Relaxed point defects in LiVO2 (R-3m)

Each is one defect in a periodic cell, named by the atoms that it adds and removes. Nearby atoms may have rearranged, and its site needn't be the most stable one. Unless it was free, the lattice is the bulk crystal's, which may come from another functional.

One O vacancy (Li24O47V24), relaxed in r2SCAN+U:
95
Lattice="-8.7159 5.087 -0.0388 -8.7159 -5.087 0.0388 -15.9791 -6.0084 9.7246" pbc="T T T"
Li -8.705 -4.522 0.636
Li -13.072 -1.98 0.625
Li -10.156 -1.98 0.631
Li -7.275 -1.985 0.639
Li -4.362 -1.974 0.623
Li -14.527 0.562 0.609
Li -11.62 0.567 0.606
Li -8.719 0.567 0.603
Li -5.809 0.563 0.611
Li -2.912 0.551 0.611
Li -10.184 3.114 0.587
Li -7.258 3.117 0.584
O -15.98 -3.669 1.938
O -10.172 -3.69 1.933
O -13.076 -3.649 1.929
O -20.367 -1.125 1.888
O -17.437 -1.121 1.912
O -14.521 -1.118 1.895
O -11.618 -1.126 1.915
O -8.72 -1.12 1.912
O -5.811 -1.13 1.924
O -15.974 1.424 1.877
O -13.071 1.418 1.896
O -10.169 1.428 1.9
V -20.342 -2.827 3.039
V -17.427 -2.845 3.045
V -14.527 -2.83 3.041
V -11.626 -2.841 3.049
V -18.839 -0.278 3.015
V -15.997 -0.28 3.029
V -13.085 -0.302 3.022
V -10.159 -0.311 3.024
V -14.528 2.242 3.012
V -15.993 -5.399 3.064
V -13.054 -5.39 3.059
V -8.709 -2.936 3.066
O -18.867 -1.975 4.147
O -15.991 -7.129 4.203
O -20.334 -4.566 4.173
O -17.436 -4.565 4.187
O -14.523 -4.564 4.168
O -11.606 -4.563 4.179
O -10.159 -2.052 4.16
O -21.782 -2.032 4.17
O -15.989 -2.006 4.166
O -13.08 -2.015 4.164
O -14.547 0.531 4.152
Li -20.331 -1.154 5.443
Li -14.54 -1.157 5.448
Li -17.436 -6.273 5.482
Li -20.351 -6.24 5.488
Li -14.502 -6.237 5.484
Li -21.768 -3.703 5.465
Li -18.891 -3.744 5.472
Li -15.973 -3.733 5.468
Li -13.096 -3.708 5.469
Li -24.588 -3.628 5.514
Li -10.279 -3.649 5.494
Li -17.434 -1.299 5.502
O -21.789 -0.307 6.745
O -18.885 -0.31 6.733
O -20.34 -7.935 6.802
O -24.695 -5.394 6.772
O -21.792 -5.397 6.787
O -18.886 -5.396 6.784
O -15.979 -5.397 6.787
O -26.148 -2.855 6.757
O -20.335 -2.856 6.766
O -17.432 -2.856 6.766
O -14.53 -2.855 6.767
O -23.239 -2.846 6.766
V -24.691 -7.119 7.922
V -21.792 -7.118 7.919
V -18.884 -7.117 7.92
V -29.052 -4.577 7.899
V -26.148 -4.575 7.885
V -23.243 -4.578 7.901
V -20.337 -4.576 7.902
V -17.433 -4.578 7.9
V -14.527 -4.575 7.902
V -24.697 -2.03 7.883
V -21.788 -2.031 7.88
V -18.888 -2.032 7.882
O -21.787 -8.84 9.047
O -29.052 -6.3 9.031
O -26.147 -6.293 9.024
O -23.245 -6.301 9.035
O -20.338 -6.297 9.03
O -17.433 -6.301 9.032
O -27.601 -3.758 9.005
O -24.695 -3.755 9.006
O -21.793 -3.756 9.01
O -18.883 -3.754 9.011
O -23.242 -1.21 8.993
O -24.697 -8.844 9.054
